Relaxed structures: Imma Zn2SnO4(100) [spinel (110)] on P-3m1 BaMg2P2(10-11)

2 cells of Zn2SnO4(100) on 3 of BaMg2P2(10-11), with [011] along [1-10-1]; the film is strained by +4.6% and −2.3% in the plane and −0.6% along its normal. The learned potential PET-MAD placed the film on the substrate, for up to three pairs of terminations. DFT then relaxed up to 6 Å on each side of the interface, with the rest of the substrate held and the rest of the film rigid, and the same atoms of each slab alone.

The strained slab of Imma Zn2SnO4(100) [spinel (110)] alone (128 O, 32 Sn and 64 Zn atoms), relaxed in r2SCAN+rVV10:
224
Lattice="-6.525 -8.4632 0 6.525 -8.4632 0 0 0 38.4" pbc="T T F"
O -1.358 -9.125 6.764
O -0.626 -3.52 7.013
O -1.055 -12.832 7.28
O 4.823 -8.291 7.25
Zn -1.386 -14.825 7.54
Sn -1.431 -10.91 7.592
Sn -1.159 -1.735 7.559
Zn -0.52 -7.913 7.796
O -3.043 -10.645 8.694
O 3.706 -10.472 8.665
O 0.158 -10.684 8.753
O 0.134 -6.512 8.783
Zn 0.232 -3.818 8.754
Zn 3.517 -8.571 8.921
O -3.082 -6.732 8.92
O 3.553 -6.462 8.943
O 0.331 -1.809 8.859
O 0.096 -14.721 8.988
Zn 0.253 -12.632 8.961
Zn -3.195 -8.779 9.074
Zn 3.525 -11.721 10.132
O 1.651 -4.367 10.081
O 1.816 -12.826 10.2
O -1.463 -8.44 10.225
O 1.924 -8.401 10.197
Sn -4.681 -6.386 10.207
Sn -1.476 -6.374 10.215
Sn 1.799 -6.38 10.151
O -1.295 -4.361 10.175
Zn -3.134 -11.812 10.282
Zn 0.24 -9.486 10.287
Sn -1.462 -14.789 10.447
O -1.37 -12.773 10.383
O -4.614 -8.392 10.422
O 4.966 -8.335 10.449
Zn 0.155 -0.845 10.457
O -3.047 -6.35 11.638
O 0.193 -6.381 11.567
O 0.244 -14.802 11.688
O 3.344 -6.335 11.655
Zn 0.156 -4.296 11.747
Zn 0.222 -12.734 11.81
Zn 3.406 -8.475 11.797
O -3.089 -10.592 11.897
O 0.197 -10.626 11.916
O 3.438 -10.607 11.89
Zn -3.075 -8.418 11.852
O 0.182 -2.189 11.931
Zn 0.181 -16.062 13.259
O -1.337 -12.634 13.258
O 1.699 -12.633 13.259
Sn -4.713 -10.609 13.261
Sn -1.45 -10.61 13.259
Sn 1.812 -10.609 13.261
O -4.598 -8.585 13.259
O -1.565 -8.585 13.259
O 1.927 -8.585 13.259
O 4.96 -8.585 13.259
Zn 0.181 -7.598 13.259
Zn -3.082 -5.158 13.26
Zn 3.443 -5.159 13.26
O -1.337 -4.171 13.258
O 1.699 -4.17 13.259
Sn -1.45 -2.146 13.259
O -3.081 -10.61 14.627
O 0.18 -10.612 14.628
O 3.444 -10.61 14.627
O 0.18 -2.149 14.628
Zn 0.18 -12.727 14.745
Zn -3.08 -8.494 14.746
Zn 3.445 -8.494 14.746
Zn 0.18 -4.264 14.745
O 0.181 -14.842 14.868
O -3.082 -6.379 14.866
O 0.181 -6.379 14.868
O 3.443 -6.379 14.866
Sn -1.451 -14.84 16.235
O -1.336 -12.816 16.234
O 1.698 -12.816 16.234
Zn -3.082 -11.83 16.234
Zn 3.443 -11.83 16.234
Zn 0.181 -9.39 16.234
O -4.599 -8.402 16.233
O -1.564 -8.402 16.234
O 1.926 -8.402 16.233
O 4.961 -8.402 16.234
Sn -4.713 -6.378 16.233
Sn -1.451 -6.377 16.235
Sn 1.813 -6.378 16.233
O -1.336 -4.353 16.234
O 1.698 -4.353 16.234
Zn 0.18 -0.927 16.234
O 0.181 -14.841 17.601
O -3.082 -6.38 17.603
O 0.181 -6.378 17.601
O 3.443 -6.38 17.603
Zn 0.182 -12.725 17.721
Zn -3.082 -8.495 17.72
Zn 3.442 -8.495 17.72
Zn 0.182 -4.262 17.721
O -3.082 -10.611 17.843
O 0.181 -10.61 17.841
O 3.443 -10.611 17.843
O 0.181 -2.147 17.841
Zn 0.181 -16.062 19.209
O -1.337 -12.634 19.208
O 1.699 -12.633 19.209
Sn -4.713 -10.609 19.21
Sn -1.45 -10.61 19.208
Sn 1.812 -10.609 19.21
O -4.598 -8.585 19.209
O -1.565 -8.585 19.209
O 1.927 -8.585 19.209
O 4.96 -8.585 19.209
Zn 0.181 -7.598 19.209
Zn -3.082 -5.158 19.209
Zn 3.443 -5.159 19.209
O -1.337 -4.171 19.208
O 1.699 -4.17 19.209
Sn -1.45 -2.146 19.208
O -3.081 -10.61 20.576
O 0.18 -10.612 20.578
O 3.444 -10.61 20.576
O 0.18 -2.149 20.578
Zn 0.18 -12.727 20.695
Zn -3.08 -8.494 20.696
Zn 3.445 -8.494 20.696
Zn 0.18 -4.264 20.695
O 0.181 -14.842 20.817
O -3.082 -6.379 20.815
O 0.181 -6.379 20.817
O 3.443 -6.379 20.815
Sn -1.451 -14.84 22.185
O -1.336 -12.816 22.184
O 1.698 -12.816 22.183
Zn -3.082 -11.83 22.183
Zn 3.443 -11.83 22.183
Zn 0.181 -9.39 22.184
O -4.599 -8.402 22.183
O -1.564 -8.402 22.183
O 1.926 -8.402 22.183
O 4.961 -8.402 22.183
Sn -4.713 -6.378 22.183
Sn -1.451 -6.377 22.185
Sn 1.813 -6.378 22.183
O -1.336 -4.353 22.184
O 1.698 -4.353 22.183
Zn 0.18 -0.927 22.184
O 0.181 -14.841 23.551
O -3.082 -6.38 23.552
O 0.181 -6.378 23.551
O 3.443 -6.38 23.552
Zn 0.182 -12.725 23.671
Zn -3.082 -8.495 23.67
Zn 3.442 -8.495 23.67
Zn 0.182 -4.262 23.671
O -3.082 -10.611 23.792
O 0.181 -10.61 23.79
O 3.443 -10.611 23.792
O 0.181 -2.147 23.79
Zn 0.181 -16.062 25.158
O -1.337 -12.634 25.157
O 1.699 -12.633 25.158
Sn -4.713 -10.609 25.16
Sn -1.45 -10.61 25.158
Sn 1.812 -10.609 25.16
O -4.598 -8.585 25.159
O -1.565 -8.585 25.158
O 1.927 -8.585 25.159
O 4.96 -8.585 25.158
Zn 0.181 -7.598 25.158
Zn -3.082 -5.158 25.159
Zn 3.443 -5.159 25.159
O -1.337 -4.171 25.157
O 1.699 -4.17 25.158
Sn -1.45 -2.146 25.158
O -3.075 -10.571 26.489
O 0.178 -10.611 26.53
O 3.45 -10.571 26.489
O 0.178 -2.147 26.53
Zn 0.186 -12.77 26.589
Zn -3.081 -8.473 26.645
Zn 3.444 -8.473 26.645
Zn 0.186 -4.307 26.589
O 0.159 -14.88 26.757
O -3.055 -6.401 26.803
O 0.159 -6.417 26.757
O 3.47 -6.401 26.803
Zn -3.073 -11.819 28.042
Zn 3.452 -11.819 28.042
O -1.357 -12.802 28.057
O 1.751 -12.837 28.061
Sn -4.748 -6.414 28.119
Sn 1.777 -6.414 28.119
O 1.751 -4.374 28.061
O -1.357 -4.339 28.057
Sn -1.424 -14.822 28.204
Zn 0.204 -9.451 28.232
O -4.586 -8.419 28.156
O 1.939 -8.419 28.156
Sn -1.424 -6.359 28.204
Zn 0.204 -0.988 28.232
O -1.529 -8.384 28.288
O 4.996 -8.384 28.288
Zn 0.145 -12.521 29.385
Zn 0.145 -4.057 29.385
O 0.206 -14.538 29.473
O -3.107 -6.359 29.544
O 3.417 -6.359 29.544
O 0.206 -6.075 29.473
O -2.998 -10.784 29.624
O 3.527 -10.784 29.624
Zn -2.97 -8.74 29.611
Zn 3.555 -8.74 29.611
O 0.334 -10.677 29.76
O 0.334 -2.213 29.76
Zn -3.8 -5.186 30.741
Zn 2.725 -5.186 30.741
Sn -4.529 -10.603 30.878
Sn 1.996 -10.603 30.878
O -3.993 -8.792 31.265
O 2.532 -8.792 31.265
O 1.81 -12.42 31.642
O 1.81 -3.957 31.642
